Relaxed crystal structures

CuAlSiSe4 (I-4), relaxed in r2SCAN:
{"group": "I-4", "cell": {"a": 5.627, "c": 10.281}, "sites": [["Cu", "2a", 0, 0, 0], ["Al", "2b", 0, 0, 0.5], ["Si", "2c", 0, 0.5, 0.25], ["Se", "8g", 0.2443, 0.2537, 0.367]]}

CuAlGeS4 (I-4), relaxed in r2SCAN:
{"group": "I-4", "cell": {"a": 5.338, "c": 10.031}, "sites": [["Cu", "2a", 0, 0, 0], ["Al", "2b", 0, 0, 0.5], ["Ge", "2c", 0, 0.5, 0.25], ["S", "8g", 0.2452, 0.2498, 0.3719]]}

Cu2InAlSeS3 (P1), relaxed in r2SCAN:
{"group": "P1", "cell": {"a": 5.475, "b": 5.48, "c": 6.693, "alpha": 113.85, "beta": 114.16, "gamma": 90.2}, "sites": [["Cu", "1a", 0, 0, 0], ["Cu", "1a", 0.2052, 0.7333, 0.4714], ["In", "1a", 0.7319, 0.26, 0.4843], ["Al", "1a", 0.4743, 0.516, 0.9921], ["Se", "1a", 0.5916, 0.1204, 0.7517], ["S", "1a", 0.1283, 0.6495, 0.753], ["S", "1a", 0.3371, 0.392, 0.2228], ["S", "1a", 0.8527, 0.8568, 0.2224]]}

Cu2CdSnTeSe3 (Cm), relaxed in r2SCAN:
{"group": "Cm", "cell": {"a": 8.43, "b": 8.409, "c": 7.179, "beta": 125.45}, "sites": [["Cu", "4b", 0, 0.2372, 0], ["Cd", "2a", 0.4955, 0, 0.4772], ["Sn", "2a", 0.9807, 0, 0.4839], ["Te", "2a", 0.3829, 0, 0.7768], ["Se", "2a", 0.8833, 0, 0.7665], ["Se", "4b", 0.3526, 0.2572, 0.2084]]}
